Relaxed structures: Ge/Si0.34375Ge0.65625 on Si0.5Ge0.5(110)

Each layer is strained to the substrate's lattice, and an alloy is one quasirandom cell.

A superlattice of the two layers (Ge106Si22), relaxed in r2SCAN:
128
Lattice="7.8362 0 0 0 11.082 0 0 0 31.919" pbc="T T T"
Ge 3.928 0.02 0.974
Ge 7.829 0.01 1.024
Ge 1.956 4.149 1.009
Ge 5.877 4.121 0.985
Ge 3.926 5.545 1.012
Ge 7.826 5.561 0.966
Ge 1.957 9.692 1.01
Ge 5.881 9.663 0.978
Ge 3.92 1.366 3.011
Ge 7.834 1.37 3.037
Ge 1.958 2.781 3.024
Ge 5.877 2.78 3.02
Ge 3.92 6.91 3.027
Ge 7.834 6.91 3.002
Ge 1.961 8.323 3.023
Ge 5.876 8.323 3.015
Ge 0.001 0.008 5.049
Ge 3.917 0.009 5.035
Ge 1.96 4.14 5.043
Ge 5.877 4.143 5.037
Ge 0.001 5.551 5.029
Ge 3.918 5.551 5.046
Ge 1.959 9.679 5.043
Ge 5.878 9.682 5.037
Ge 0 1.372 7.062
Ge 3.919 1.372 7.053
Ge 1.959 2.781 7.062
Ge 5.878 2.782 7.056
Ge 0 6.909 7.054
Ge 3.919 6.91 7.064
Ge 1.96 8.318 7.06
Ge 5.877 8.319 7.056
Ge 0 0.008 9.076
Ge 3.919 0.008 9.071
Ge 1.96 4.142 9.082
Ge 5.877 4.141 9.077
Ge 0 5.551 9.079
Ge 3.919 5.552 9.085
Ge 1.959 9.683 9.074
Ge 5.878 9.681 9.076
Ge 0 1.366 11.093
Ge 3.919 1.365 11.092
Ge 1.959 2.774 11.097
Ge 5.878 2.776 11.093
Ge 0 6.916 11.099
Ge 3.919 6.917 11.103
Ge 1.959 8.325 11.091
Ge 5.878 8.327 11.101
Ge 0.004 0.016 13.117
Ge 3.915 0.012 13.117
Ge 1.959 4.137 13.113
Ge 5.878 4.144 13.107
Ge 3.916 5.548 13.117
Ge 0.003 5.551 13.118
Ge 1.958 9.678 13.112
Ge 5.879 9.682 13.128
Ge 0.003 1.392 15.125
Ge 3.916 1.391 15.127
Ge 5.876 2.798 15.131
Ge 1.961 8.306 15.122
Ge 5.876 8.295 15.134
Ge 1.961 2.821 15.163
Ge 0.004 6.885 15.16
Ge 3.915 6.883 15.154
Ge 3.928 0.011 17.128
Si 1.964 4.211 17.121
Ge 5.874 4.183 17.145
Si 0.018 5.53 17.137
Si 3.902 5.55 17.144
Ge 1.962 9.69 17.117
Ge 5.873 9.656 17.149
Ge 7.825 11.08 17.112
Ge 3.944 1.426 19.107
Ge 7.809 1.415 19.078
Ge 1.952 2.821 19.068
Si 5.883 2.801 19.098
Si 3.943 6.916 19.064
Ge 7.811 6.893 19.114
Ge 1.984 8.28 19.094
Si 5.855 8.273 19.097
Ge 3.935 5.567 21.04
Ge 3.934 0.028 21.109
Ge 7.821 0.004 21.059
Ge 5.901 4.137 21.081
Ge 1.935 4.198 21.075
Si 7.818 5.559 21.111
Ge 5.871 9.632 21.078
Ge 1.965 9.696 21.071
Ge 7.808 1.412 23.048
Ge 1.927 8.279 23.046
Si 3.946 1.419 23.053
Ge 1.987 2.799 23.071
Si 5.852 2.778 23.052
Ge 3.944 6.915 23.069
Si 7.808 6.893 23.053
Si 5.905 8.272 23.053
Ge 3.937 0.023 24.991
Ge 7.818 0 25.02
Si 1.961 4.217 25.006
Ge 5.873 4.162 25.012
Si 0.009 5.539 24.987
Si 3.907 5.544 25.032
Ge 5.876 9.638 25.012
Ge 1.96 9.699 25.014
Si 3.944 6.909 26.95
Ge 3.944 1.425 26.988
Ge 7.807 1.419 26.983
Ge 1.95 2.828 26.956
Si 5.883 2.805 26.986
Ge 7.809 6.889 26.98
Ge 1.986 8.281 26.987
Si 5.852 8.27 26.973
Ge 3.936 5.57 28.93
Ge 5.87 9.632 28.948
Ge 3.936 0.025 28.988
Ge 5.899 4.137 28.971
Ge 1.935 4.2 28.967
Si 7.816 5.561 28.984
Ge 1.965 9.698 28.965
Ge 7.818 11.079 28.953
Si 3.948 1.402 30.94
Ge 7.805 1.394 30.945
Ge 1.984 2.759 30.931
Si 5.854 2.762 30.937
Ge 3.948 6.943 30.939
Si 7.805 6.918 30.909
Ge 1.926 8.29 30.943
Si 5.907 8.294 30.934
